Relaxed crystal structures

MgGa2SnN4 (Pc), relaxed in r2SCANh:
{"group": "Pn", "cell": {"a": 6.588, "b": 5.699, "c": 5.308, "beta": 90.07}, "sites": [["Ga", "2a", 0.25, 0.3294, 0], ["Mg", "2a", 0.7509, 0.3386, -0.0045], ["Ga", "2a", 0.001, 0.8289, 0.0008], ["Sn", "2a", 0.4992, 0.8376, -0.0004], ["N", "2a", 0.2587, 0.3193, 0.3668], ["N", "2a", 0.7417, 0.3441, 0.3906], ["N", "2a", -0.0104, 0.8245, 0.3676], ["N", "2a", 0.5109, 0.8435, 0.3892]]}

Ca2GaSnN (P21/m), relaxed in r2SCAN:
{"group": "P2_1/m", "cell": {"a": 6.84, "b": 4.087, "c": 8.452, "beta": 108.78}, "sites": [["Ca", "2e", 0.1871, 0.25, 0.4675], ["Ca", "2e", 0.1909, 0.25, 0.8633], ["Ga", "2e", 0.546, 0.25, 0.2643], ["Sn", "2e", 0.6939, 0.25, 0.8037], ["N", "2e", 0.8351, 0.25, 0.3353]]}

Sr2GaPbN (P21/m), relaxed in r2SCAN:
{"group": "P2_1/m", "cell": {"a": 7.128, "b": 4.285, "c": 9.088, "beta": 109.33}, "sites": [["Sr", "2e", 0.1952, 0.25, 0.4677], ["Sr", "2e", 0.1983, 0.25, 0.8678], ["Ga", "2e", 0.5498, 0.25, 0.2653], ["Pb", "2e", 0.6892, 0.25, 0.8029], ["N", "2e", 0.8279, 0.25, 0.3346]]}

Ca2GaSnN (P21/m), relaxed in r2SCAN:
{"group": "P2_1/m", "cell": {"a": 7.309, "b": 4.005, "c": 7.792, "beta": 110.19}, "sites": [["Ca", "2e", 0.3067, 0.25, 0.8657], ["Ca", "2e", 0.3758, 0.25, 0.287], ["Ga", "2e", 0.907, 0.25, 0.9284], ["Sn", "2e", 0.8675, 0.25, 0.5276], ["N", "2e", 0.6364, 0.25, 0.9083]]}
